Relaxed structures: R-3m Sr3V2O8(01-12) on Fm-3m SrO(100)

2 cells of Sr3V2O8(01-12) on 6 of SrO(100), with [01-1-1] along [011]; the film is strained by −2.1% and −2.2% in the plane and +2.2% along its normal. The learned potential PET-MAD placed the film on the substrate, for up to three pairs of terminations. DFT then relaxed up to 6 Å on each side of the interface, with the rest of the substrate held and the rest of the film rigid, and the same atoms of each slab alone.

The interface (122 O, 72 Sr and 20 V atoms), relaxed in r2SCAN+rVV10:
214
Lattice="7.2816 0 0 0 10.9224 0 0 0 53.76" pbc="T T F"
Sr 0 0 6.953
Sr 3.64 0 6.953
O 1.819 1.816 7.024
O 5.46 1.816 7.024
Sr 0 3.641 6.953
Sr 3.64 3.641 6.953
O 1.819 5.457 7.024
O 5.46 5.457 7.024
Sr 0 7.282 6.953
Sr 3.64 7.282 6.953
O 1.819 9.098 7.024
O 5.46 9.098 7.024
O 3.639 0.001 9.504
O 7.28 0.001 9.504
Sr 1.821 1.822 9.503
Sr 5.462 1.822 9.503
O 3.639 3.642 9.504
O 7.28 3.642 9.504
Sr 1.821 5.463 9.503
Sr 5.462 5.463 9.503
O 3.639 7.283 9.504
O 7.28 7.283 9.504
Sr 1.821 9.104 9.503
Sr 5.462 9.104 9.503
Sr 0 0 12.084
Sr 3.641 0 12.084
O 1.82 1.82 12.084
O 5.461 1.82 12.084
Sr 0 3.641 12.084
Sr 3.641 3.641 12.084
O 1.82 5.461 12.084
O 5.461 5.461 12.084
Sr 0 7.282 12.084
Sr 3.641 7.282 12.084
O 1.82 9.102 12.084
O 5.461 9.102 12.084
O 0 0 14.659
O 3.641 0 14.659
Sr 1.82 1.82 14.659
Sr 5.461 1.82 14.659
O 0 3.641 14.659
O 3.641 3.641 14.659
Sr 1.82 5.461 14.659
Sr 5.461 5.461 14.659
O 0 7.282 14.659
O 3.641 7.282 14.659
Sr 1.82 9.102 14.659
Sr 5.461 9.102 14.659
Sr 0 0 17.233
Sr 3.641 0 17.233
O 1.82 1.82 17.233
O 5.461 1.82 17.233
Sr 0 3.641 17.233
Sr 3.641 3.641 17.233
O 1.82 5.461 17.233
O 5.461 5.461 17.233
Sr 0 7.282 17.233
Sr 3.641 7.282 17.233
O 1.82 9.102 17.233
O 5.461 9.102 17.233
Sr 1.787 9.096 19.723
O 3.651 0.02 19.81
O 7.271 0.044 19.814
Sr 1.802 1.839 19.821
Sr 5.475 1.824 19.83
O 3.691 3.642 19.833
Sr 1.79 5.452 19.827
O 0.003 7.254 19.808
O 3.654 7.267 19.764
Sr 5.495 9.094 19.768
O 7.243 3.635 19.897
Sr 5.501 5.468 19.857
O 1.805 9.136 22.11
Sr 3.592 7.382 22.222
O 5.525 9.143 22.166
O 1.85 1.81 22.283
Sr 3.608 3.632 22.345
O 1.857 5.468 22.299
Sr 3.572 10.786 22.276
Sr 0.032 10.877 22.375
Sr 0.087 7.395 22.535
Sr 0.132 3.645 22.712
O 5.475 5.552 22.7
O 5.413 1.696 22.769
O 3.737 8.184 24.556
O 3.764 3.661 24.808
Sr 4.54 1.301 25.047
Sr 4.738 5.991 24.987
O 1.027 8.109 25.039
O 1.019 3.464 25.336
O 2.484 10.609 25.402
V 2.499 8.85 25.489
V 2.541 3.687 26.002
O 5.757 10.609 26.515
O 5.941 2.259 26.825
O 6.06 5.13 26.794
O 2.776 5.182 26.838
O 5.73 7.733 26.754
Sr 0.791 0.907 26.872
O 2.883 2.333 27.026
Sr 0.738 6.698 27.043
O 2.757 8.289 27.107
V 5.96 9.236 27.507
V 6.152 3.7 27.706
O 0.262 9.287 28.147
Sr 4.374 6.504 28.471
Sr 4.412 1.024 28.616
O 0.322 3.625 28.561
O 4.852 9.346 28.82
O 4.886 3.76 28.861
O 1.923 0.833 29.142
O 1.968 6.442 29.215
Sr 2.479 3.743 29.488
Sr 2.386 9.154 29.474
O 6.506 6.526 29.662
O 6.467 0.992 29.773
V 0.74 0.983 30.407
V 0.74 6.444 30.407
O 3.898 2.338 31.08
O 3.875 5.046 31.111
O 3.898 7.799 31.08
O 3.875 10.507 31.111
Sr 6.049 3.698 31.237
Sr 6.049 9.159 31.237
O 0.952 2.371 31.376
O 0.905 5.082 31.41
O 0.952 7.833 31.376
O 0.905 10.543 31.41
V 4.072 0.974 32.082
V 4.072 6.436 32.082
O 5.598 1.034 32.801
O 5.598 6.495 32.801
Sr 2.348 3.719 33.023
Sr 2.348 9.18 33.023
O 2.881 0.948 33.318
O 2.881 6.409 33.318
O 7.163 3.729 33.617
O 7.163 9.19 33.617
Sr 0.417 0.973 33.919
Sr 0.417 6.434 33.919
O 4.443 3.678 34.153
O 4.443 9.139 34.153
V 5.977 3.714 34.858
V 5.977 9.175 34.858
O 1.854 5.069 35.532
O 1.854 10.53 35.532
O 1.83 2.315 35.562
O 1.83 7.776 35.562
Sr 4.005 0.967 35.688
Sr 4.005 6.428 35.688
O 6.189 5.102 35.827
O 6.189 10.563 35.827
O 6.142 2.351 35.861
O 6.142 7.812 35.861
V 2.027 3.705 36.533
V 2.027 9.166 36.533
O 3.554 3.765 37.252
O 3.554 9.226 37.252
Sr 0.303 0.989 37.474
Sr 0.303 6.45 37.474
O 0.837 3.679 37.769
O 0.837 9.14 37.769
O 5.119 0.998 38.068
O 5.119 6.459 38.068
Sr 5.654 3.703 38.37
Sr 5.654 9.165 38.37
O 2.398 0.947 38.605
O 2.398 6.408 38.605
V 3.933 0.983 39.309
V 3.933 6.444 39.309
O 7.091 2.338 39.983
O 7.067 5.046 40.013
O 7.091 7.799 39.983
O 7.067 10.507 40.013
Sr 1.96 3.698 40.139
Sr 1.96 9.159 40.139
O 4.144 2.371 40.279
O 4.097 5.082 40.312
O 4.144 7.833 40.279
O 4.097 10.543 40.312
V 7.264 0.974 40.984
V 7.264 6.436 40.984
O 1.515 0.939 41.681
O 1.515 6.4 41.681
Sr 5.565 3.71 41.923
Sr 5.565 9.171 41.923
O 6.058 1.045 42.209
O 6.058 6.506 42.209
O 3.107 3.524 42.533
O 3.107 8.986 42.533
Sr 3.618 0.933 42.813
Sr 3.618 6.394 42.813
O 0.409 3.761 43.057
O 0.409 9.222 43.057
V 1.937 3.627 43.787
V 1.937 9.088 43.787
O 5.032 4.866 44.275
O 5.032 10.327 44.275
Sr 7.244 0.711 44.418
Sr 7.244 6.172 44.418
O 2.222 5.071 44.63
O 2.222 10.532 44.63
O 2.078 2.204 44.718
O 2.078 7.665 44.718
O 5.3 2.118 45.064
O 5.3 7.58 45.064
V 5.396 3.791 45.592
V 5.396 9.252 45.592
O 6.909 4.306 46.076
O 6.909 9.768 46.076
Sr 3.554 0.908 46.229
Sr 3.554 6.369 46.229
O 4.246 4.066 46.806
O 4.246 9.527 46.806

The strained slab of R-3m Sr3V2O8(01-12) alone (80 O, 30 Sr and 20 V atoms), relaxed in r2SCAN+rVV10:
130
Lattice="7.2816 0 0 0 10.9224 0 0 0 35.84" pbc="T T F"
O 3.749 8.504 6.787
O 3.779 3.58 6.91
Sr 4.43 1.172 7.423
Sr 4.532 6.306 7.36
O 1.099 8.375 7.483
O 1.103 3.296 7.677
V 2.593 8.985 7.925
V 2.642 3.691 8.174
O 2.604 10.734 8.171
O 2.822 5.289 8.869
O 5.85 10.674 8.874
O 5.858 2.332 9.038
O 6.011 5.196 8.967
O 5.762 7.785 9.019
Sr 0.799 1.162 9.195
O 3.028 2.446 9.325
Sr 0.773 6.719 9.28
O 2.923 8.14 9.412
V 6.036 9.259 9.82
V 6.131 3.772 9.897
O 0.31 9.199 10.511
O 0.354 3.638 10.672
Sr 4.405 6.509 10.789
Sr 4.436 1.036 10.886
O 4.926 3.86 11.118
O 4.908 9.368 11.113
O 1.964 0.883 11.421
O 1.987 6.399 11.463
Sr 2.488 3.74 11.736
Sr 2.44 9.168 11.723
O 6.531 6.518 11.943
O 6.509 1.033 12.007
V 0.77 0.993 12.669
V 0.77 6.455 12.669
O 3.929 2.348 13.343
O 3.929 7.809 13.343
O 3.905 5.056 13.373
O 3.905 10.517 13.373
Sr 6.08 3.708 13.499
Sr 6.08 9.169 13.499
O 0.982 2.382 13.639
O 0.982 7.843 13.639
O 0.935 5.092 13.672
O 0.935 10.553 13.672
V 4.102 0.985 14.344
V 4.102 6.446 14.344
O 5.629 1.044 15.063
O 5.629 6.505 15.063
Sr 2.378 3.729 15.286
Sr 2.378 9.191 15.286
O 2.912 0.958 15.58
O 2.912 6.42 15.58
O 7.194 3.739 15.88
O 7.194 9.2 15.88
Sr 0.448 0.983 16.181
Sr 0.448 6.444 16.181
O 4.473 3.688 16.416
O 4.473 9.149 16.416
V 6.008 3.724 17.121
V 6.008 9.185 17.121
O 1.861 2.326 17.825
O 1.885 5.079 17.795
O 1.861 7.787 17.825
O 1.885 10.54 17.795
Sr 4.035 0.977 17.951
Sr 4.035 6.439 17.951
O 6.173 2.361 18.124
O 6.219 5.112 18.09
O 6.173 7.822 18.124
O 6.219 10.573 18.09
V 2.058 3.715 18.796
V 2.058 9.176 18.796
O 3.584 3.775 19.515
O 3.584 9.236 19.515
Sr 0.334 0.999 19.737
Sr 0.334 6.46 19.737
O 0.868 3.689 20.032
O 0.868 9.15 20.032
O 5.149 1.008 20.331
O 5.149 6.47 20.331
Sr 5.685 3.714 20.633
Sr 5.685 9.175 20.633
O 2.429 0.958 20.867
O 2.429 6.419 20.867
V 3.963 0.993 21.572
V 3.963 6.455 21.572
O 7.122 2.348 22.246
O 7.122 7.809 22.246
O 7.098 5.056 22.276
O 7.098 10.517 22.276
Sr 1.991 3.708 22.402
Sr 1.991 9.169 22.402
O 4.175 2.382 22.541
O 4.175 7.843 22.541
O 4.128 5.092 22.575
O 4.128 10.553 22.575
V 0.013 0.985 23.247
V 0.013 6.446 23.247
O 1.545 0.949 23.944
O 1.545 6.41 23.944
Sr 5.596 3.72 24.186
Sr 5.596 9.181 24.186
O 6.089 1.055 24.471
O 6.089 6.516 24.471
O 3.137 3.535 24.796
O 3.137 8.996 24.796
Sr 3.648 0.943 25.076
Sr 3.648 6.405 25.076
O 0.44 3.771 25.319
O 0.44 9.232 25.319
V 1.967 3.637 26.05
V 1.967 9.098 26.05
O 5.062 4.876 26.537
O 5.062 10.338 26.537
Sr 7.275 0.721 26.681
Sr 7.275 6.183 26.681
O 2.253 5.081 26.893
O 2.253 10.542 26.893
O 2.108 2.214 26.981
O 2.108 7.675 26.981
O 5.33 2.129 27.327
O 5.33 7.59 27.327
V 5.427 3.801 27.855
V 5.427 9.262 27.855
O 6.94 4.317 28.338
O 6.94 9.778 28.338
Sr 3.585 0.918 28.491
Sr 3.585 6.38 28.491
O 4.276 4.076 29.069
O 4.276 9.537 29.069
